Relaxed structures: HfCo6Zn5

Films of HfCo6Zn5 with (010) faces were cut to different thicknesses. Each has the bulk's composition, and bare surfaces. Indices refer to the conventional cell of the ordered crystal (Cmmm). On the cubic axes of the simpler crystal in which Zn and Hf aren't told apart, (010) is of the type {110}. The in-plane lattice was held at the bulk's, and all atoms relaxed.

The (010) surface of HfCo6Zn5 (Cmmm), 6.1 Å film, spin-polarized, relaxed in PBEsol:
12
Lattice="5.7603 0 0 0 4.0596 0 0 0 17.156" pbc="T T F"
Zn 0 0 6.459
Zn 2.88 0 6.454
Co 1.493 2.03 6.601
Co 4.267 2.03 6.601
Co 1.535 0 8.578
Co 4.226 0 8.578
Hf 0 2.03 8.578
Zn 2.88 2.03 8.578
Co 1.493 2.03 10.555
Co 4.267 2.03 10.555
Zn 0 0 10.697
Zn 2.88 0 10.702

The (010) surface of HfCo6Zn5 (Cmmm), 12.2 Å film, relaxed in PBEsol:
24
Lattice="5.7603 0 0 0 4.0596 0 0 0 23.2341" pbc="T T F"
Zn 0 0 6.45
Zn 2.88 0 6.416
Co 1.516 2.03 6.652
Co 4.244 2.03 6.652
Co 1.523 0 8.492
Co 4.237 0 8.492
Hf 0 2.03 8.589
Zn 2.88 2.03 8.686
Zn 2.88 0 10.531
Zn 0 0 10.55
Co 1.462 2.03 10.718
Co 4.299 2.03 10.718
Co 1.462 0 12.516
Co 4.299 0 12.516
Zn 0 2.03 12.684
Zn 2.88 2.03 12.703
Zn 2.88 0 14.548
Hf 0 0 14.645
Co 1.523 2.03 14.742
Co 4.237 2.03 14.742
Co 1.516 0 16.582
Co 4.244 0 16.582
Zn 0 2.03 16.784
Zn 2.88 2.03 16.818

The (010) surface of HfCo6Zn5 (Cmmm), 18.2 Å film, relaxed in PBEsol:
36
Lattice="5.7603 0 0 0 4.0596 0 0 0 29.3123" pbc="T T F"
Zn 2.88 0 6.436
Zn 0 0 6.456
Co 1.511 2.03 6.649
Co 4.249 2.03 6.649
Co 1.52 0 8.508
Co 4.24 0 8.508
Hf 0 2.03 8.587
Zn 2.88 2.03 8.673
Zn 0 0 10.586
Zn 2.88 0 10.55
Co 1.461 2.03 10.69
Co 4.3 2.03 10.69
Co 1.483 0 12.56
Co 4.277 0 12.56
Zn 0 2.03 12.65
Zn 2.88 2.03 12.655
Hf 0 0 14.656
Zn 2.88 0 14.656
Co 1.517 2.03 14.656
Co 4.243 2.03 14.656
Zn 0 2.03 16.662
Zn 2.88 2.03 16.657
Co 1.483 0 16.752
Co 4.277 0 16.752
Co 1.461 2.03 18.622
Co 4.3 2.03 18.622
Zn 0 0 18.726
Zn 2.88 0 18.762
Zn 2.88 2.03 20.639
Hf 0 2.03 20.725
Co 1.52 0 20.804
Co 4.24 0 20.804
Co 1.511 2.03 22.663
Co 4.249 2.03 22.663
Zn 0 0 22.857
Zn 2.88 0 22.877
